Relaxed surfaces of LuScB2O6 (R-3)

Miller indices refer to the conventional cell with roughly a = 4.8 Å, c = 15.7 Å. A slab's termination, or an adsorbate's site, needn't be the most stable one. Unless it was free, the lattice is the bulk crystal's, which may come from another functional.

A (10-14) slab (8 B, 4 Lu, 24 O and 4 Sc atoms), relaxed in r2SCAN:
40
Lattice="4.8384 0 0 0 7.6599 0 0 0 25.567" pbc="T T F"
O 4.157 7.133 7.699
O 0.906 3.388 7.768
B 0.011 0.401 8.381
O 1.411 0.447 8.377
O 3.526 4.126 8.374
B 0.072 4.176 8.478
Sc 2.375 2.336 8.588
Lu 2.507 6.13 8.555
O 4.172 1.325 9.203
O 0.63 5.108 9.369
O 1.799 2.577 10.537
O 3.155 6.412 10.591
Lu 4.804 1.519 11.309
Sc 0.035 5.358 11.334
O 1.044 7.226 11.339
B 2.437 3.497 11.353
O 3.81 3.528 11.368
B 2.415 7.253 11.405
O 1.701 4.339 12.145
O 3.061 0.482 12.225
O 4.196 5.67 13.342
O 0.718 1.812 13.422
Sc 2.384 0.793 14.234
O 3.448 2.623 14.199
B 4.82 2.654 14.214
B 0.004 6.558 14.162
O 1.375 6.585 14.228
Lu 2.454 4.632 14.258
O 0.621 3.575 15.03
O 4.103 7.399 14.976
O 1.789 1.043 16.198
O 3.086 4.827 16.364
Lu 4.751 0.021 17.012
Sc 0.044 3.816 16.979
B 2.347 1.975 17.089
O 3.732 2.025 17.193
O 1.008 5.704 17.19
B 2.409 5.751 17.186
O 1.513 2.764 17.799
O 3.1 6.679 17.868

A (01-12) slab (6 B, 3 Lu, 18 O and 3 Sc atoms), relaxed in r2SCAN:
30
Lattice="4.8384 0 0 0 5.9384 0 0 0 26.2807" pbc="T T F"
O 1.138 5.156 7.911
B 4.684 5.082 8.249
O 3.854 0.262 8.442
O 4.078 3.874 8.62
Sc 2.418 4.962 9.385
Lu 4.735 1.977 9.482
O 1.792 2.956 10.108
O 0.877 0.149 10.433
O 3.517 5.508 11.231
B 2.398 2.509 11.273
O 3.783 2.515 11.329
B 0.051 5.468 11.335
O 1.687 2.022 12.336
O 0.646 4.824 12.404
Lu 2.419 0.025 13.14
Sc 0 2.994 13.14
O 4.192 1.164 13.877
O 3.151 3.967 13.945
B 4.788 0.521 14.946
O 1.322 0.481 15.049
O 1.056 3.473 14.952
B 2.44 3.48 15.007
O 3.961 5.84 15.847
O 3.046 3.033 16.173
Lu 0.104 4.011 16.799
Sc 2.42 1.027 16.896
O 0.76 2.115 17.661
O 0.985 5.726 17.838
B 0.155 0.906 18.032
O 3.7 0.833 18.37

A (10-10) slab (16 B, 8 Lu, 48 O and 8 Sc atoms), relaxed in r2SCAN:
80
Lattice="4.8384 0 0 0 15.721 0 0 0 25.4813" pbc="T T F"
O 3.645 9.964 7.683
O 1.232 2.009 7.799
O 3.995 3.248 7.754
O 0.885 11.154 7.767
O 1.946 5.862 7.953
O 2.986 13.638 8.045
B 4.776 2.142 8.11
B 0.069 10.049 8.083
Sc 4.824 12.911 8.216
Lu 4.792 5.16 8.319
O 4.121 1.282 8.996
O 0.635 9.182 9.036
B 2.378 6.49 9.077
B 2.392 14.179 9.143
O 1.013 14.401 9.117
Sc 2.506 2.575 9.158
O 3.72 6.802 9.215
Lu 2.399 10.464 9.273
O 1.029 3.982 9.767
O 4.052 11.878 9.766
O 1.554 6.642 10.194
O 3.063 14.422 10.337
O 3.626 4.082 10.422
Lu 0.012 0.032 10.625
Sc 4.824 7.979 10.599
O 1.374 11.926 10.687
O 1.771 1.395 10.807
B 0.104 3.915 10.78
O 3.127 9.168 10.937
B 0.017 11.864 10.877
Lu 2.366 5.286 11.851
B 2.387 1.376 12.04
O 0.581 3.893 12.045
Sc 2.497 13.148 11.981
O 3.768 1.345 12.101
O 4.188 6.594 12.145
B 2.415 9.142 12.12
O 1.033 9.155 12.068
O 4.222 11.85 12.082
O 0.771 14.387 12.275
O 1.648 1.334 13.207
O 3.069 9.127 13.336
O 3.036 3.871 13.399
B 0.004 6.579 13.361
O 1.386 6.566 13.414
O 1.838 11.828 13.437
B 0.032 14.345 13.442
O 3.489 14.376 13.38
Sc 4.761 2.573 13.501
Lu 0.053 10.435 13.63
O 4.131 6.553 14.544
B 2.402 3.857 14.604
B 2.315 11.806 14.701
O 0.649 14.326 14.674
O 1.045 3.795 14.794
Sc 2.433 7.742 14.883
Lu 2.408 15.689 14.856
O 4.194 1.299 15.144
O 3.632 11.639 15.06
O 0.865 9.079 15.287
O 3.206 3.843 15.715
O 1.39 11.739 15.714
Lu 0.02 5.257 16.208
B 0.027 1.542 16.338
O 3.537 8.919 16.266
Sc 4.752 13.146 16.324
O 1.406 1.32 16.364
O 1.785 6.539 16.445
B 0.041 9.231 16.404
O 3.136 14.44 16.486
Lu 2.465 10.561 17.162
Sc 2.434 2.81 17.265
O 4.272 2.083 17.437
B 2.35 5.672 17.398
B 2.482 13.579 17.372
O 0.473 9.859 17.528
O 1.534 4.567 17.715
O 3.263 12.473 17.728
O 1.187 13.712 17.682
O 3.613 5.757 17.798
